Relaxed structures: Fm-3m Ar(110) on R-3m KLaS2(10-14)

6 cells of Ar(110) on 3 of KLaS2(10-14), with [1-1-1] along [20-2-1]; the film is strained by +1.1% and −2.1% in the plane and +0.8% along its normal. The learned potential PET-MAD placed the film on the substrate, for up to three pairs of terminations. DFT then relaxed up to 6 Å on each side of the interface, with the rest of the substrate held and the rest of the film rigid, and the same atoms of each slab alone.

The interface (Ar60K18La18S36), relaxed in r2SCAN+rVV10:
132
Lattice="0 8.7787 0 -12.8157 0 0 0 0 50.4" pbc="T T F"
S -8.543 0.869 7.119
S -4.271 0.869 7.119
S 0.001 0.869 7.119
K -10.678 7.196 7.174
K -6.406 7.196 7.174
K -2.134 7.196 7.174
La -10.68 2.693 7.362
La -6.408 2.693 7.362
La -2.136 2.693 7.362
S -8.546 4.708 7.398
S -4.274 4.708 7.398
S -0.003 4.708 7.398
S -10.682 2.88 10.16
S -6.41 2.88 10.16
S -2.138 2.88 10.16
K -8.546 0.458 10.276
K -4.275 0.458 10.276
K -0.003 0.458 10.276
La -8.546 4.882 10.26
La -4.274 4.882 10.26
La -0.002 4.882 10.26
S -10.685 6.835 10.421
S -6.413 6.835 10.421
S -2.141 6.835 10.421
S -8.544 4.967 13.172
S -4.272 4.967 13.172
S 0 4.967 13.172
K -10.68 2.542 13.328
K -6.408 2.542 13.328
K -2.136 2.542 13.328
La -10.68 6.931 13.328
La -6.408 6.931 13.328
La -2.136 6.931 13.328
S -8.544 0.118 13.484
S -4.272 0.118 13.484
S 0 0.118 13.484
S -10.68 7.046 16.232
S -6.408 7.046 16.232
S -2.136 7.046 16.232
La -8.544 0.232 16.388
La -4.272 0.232 16.388
La 0 0.232 16.388
K -8.544 4.621 16.388
K -4.272 4.621 16.388
K 0 4.621 16.388
S -10.68 2.196 16.544
S -6.408 2.196 16.544
S -2.136 2.196 16.544
S -8.543 0.334 19.305
S -4.272 0.332 19.306
S 0 0.333 19.306
K -10.678 6.707 19.431
K -6.407 6.705 19.437
K -2.136 6.709 19.447
La -10.68 2.275 19.467
La -6.407 2.277 19.468
La -2.137 2.277 19.466
S -8.544 4.267 19.566
S -4.271 4.271 19.573
S -0.001 4.274 19.57
S -2.132 2.474 22.348
S -10.685 2.474 22.357
S -6.41 2.472 22.358
La -8.545 4.477 22.364
La -4.272 4.472 22.373
La 0 4.478 22.361
S -10.679 6.314 22.594
S -6.409 6.307 22.613
S -2.137 6.308 22.646
K -8.544 8.763 22.571
K -4.272 8.76 22.579
K 0 8.764 22.596
Ar -4.069 3.88 25.741
Ar -9.078 4.324 25.703
Ar -8.069 0.903 26.029
Ar -1.556 0.923 25.992
Ar -12.11 6.728 26.2
Ar -5.814 6.956 26.367
Ar -11.152 1.007 27.927
Ar -0.494 3.855 27.941
Ar -2.567 6.79 27.875
Ar -4.636 1.09 28.045
Ar -6.725 3.975 28.223
Ar -8.981 6.888 28.161
Ar -10.081 3.926 29.838
Ar -7.906 1.042 29.885
Ar -1.494 0.997 29.886
Ar -3.562 3.99 29.931
Ar -12.206 6.87 29.91
Ar -5.714 6.945 29.981
Ar -11.091 1.038 31.757
Ar -4.683 1.038 31.757
Ar -6.819 3.965 31.757
Ar -0.411 3.965 31.757
Ar -8.955 6.891 31.757
Ar -2.547 6.891 31.757
Ar -7.887 1.038 33.603
Ar -1.479 1.038 33.603
Ar -10.023 3.965 33.603
Ar -3.615 3.965 33.603
Ar -12.159 6.891 33.603
Ar -5.751 6.891 33.603
Ar -11.091 1.038 35.448
Ar -4.683 1.038 35.448
Ar -6.819 3.965 35.448
Ar -0.411 3.965 35.448
Ar -8.955 6.891 35.448
Ar -2.547 6.891 35.448
Ar -7.887 1.038 37.294
Ar -1.479 1.038 37.294
Ar -10.023 3.965 37.294
Ar -3.615 3.965 37.294
Ar -12.159 6.891 37.294
Ar -5.751 6.891 37.294
Ar -11.09 1.032 39.291
Ar -4.682 1.032 39.291
Ar -6.818 3.958 39.291
Ar -0.41 3.958 39.291
Ar -8.954 6.884 39.291
Ar -2.546 6.884 39.291
Ar -7.891 1.006 41.218
Ar -1.483 1.006 41.218
Ar -10.027 3.933 41.218
Ar -3.619 3.933 41.218
Ar -12.163 6.859 41.218
Ar -5.755 6.859 41.218
Ar -11.108 1.02 43.163
Ar -4.7 1.02 43.163
Ar -6.836 3.946 43.163
Ar -0.428 3.946 43.163
Ar -8.972 6.872 43.163
Ar -2.564 6.872 43.163

The strained slab of Fm-3m Ar(110) alone (Ar60), relaxed in r2SCAN+rVV10:
60
Lattice="0 8.7787 0 -12.8157 0 0 0 0 30.24" pbc="T T F"
Ar -7.938 1.077 6.509
Ar -1.527 1.074 6.513
Ar -10.079 3.996 6.51
Ar -3.676 3.995 6.508
Ar -12.189 6.932 6.507
Ar -5.787 6.937 6.514
Ar -6.854 3.995 8.417
Ar -0.447 3.998 8.416
Ar -8.98 6.913 8.425
Ar -2.569 6.912 8.424
Ar -11.12 1.073 8.459
Ar -4.724 1.081 8.454
Ar -7.918 1.085 10.355
Ar -1.515 1.084 10.359
Ar -10.069 4.024 10.356
Ar -3.636 4.019 10.351
Ar -12.183 6.948 10.355
Ar -5.768 6.943 10.36
Ar -11.117 1.11 12.328
Ar -4.709 1.11 12.328
Ar -6.845 4.036 12.328
Ar -0.437 4.036 12.328
Ar -8.981 6.963 12.328
Ar -2.573 6.963 12.328
Ar -7.913 1.11 14.173
Ar -1.505 1.11 14.173
Ar -10.049 4.036 14.173
Ar -3.641 4.036 14.173
Ar -12.185 6.963 14.173
Ar -5.777 6.963 14.173
Ar -11.117 1.11 16.018
Ar -4.709 1.11 16.018
Ar -6.845 4.036 16.018
Ar -0.437 4.036 16.018
Ar -8.981 6.963 16.018
Ar -2.573 6.963 16.018
Ar -7.913 1.11 17.864
Ar -1.505 1.11 17.864
Ar -10.049 4.036 17.864
Ar -3.641 4.036 17.864
Ar -12.185 6.963 17.864
Ar -5.777 6.963 17.864
Ar -11.116 1.104 19.862
Ar -4.708 1.104 19.862
Ar -6.844 4.03 19.862
Ar -0.436 4.03 19.862
Ar -8.98 6.956 19.862
Ar -2.572 6.956 19.862
Ar -7.918 1.078 21.788
Ar -1.51 1.078 21.788
Ar -10.054 4.004 21.788
Ar -3.646 4.004 21.788
Ar -12.19 6.931 21.788
Ar -5.782 6.931 21.788
Ar -11.134 1.091 23.733
Ar -4.727 1.091 23.733
Ar -6.862 4.017 23.733
Ar -0.455 4.017 23.733
Ar -8.998 6.944 23.733
Ar -2.591 6.944 23.733
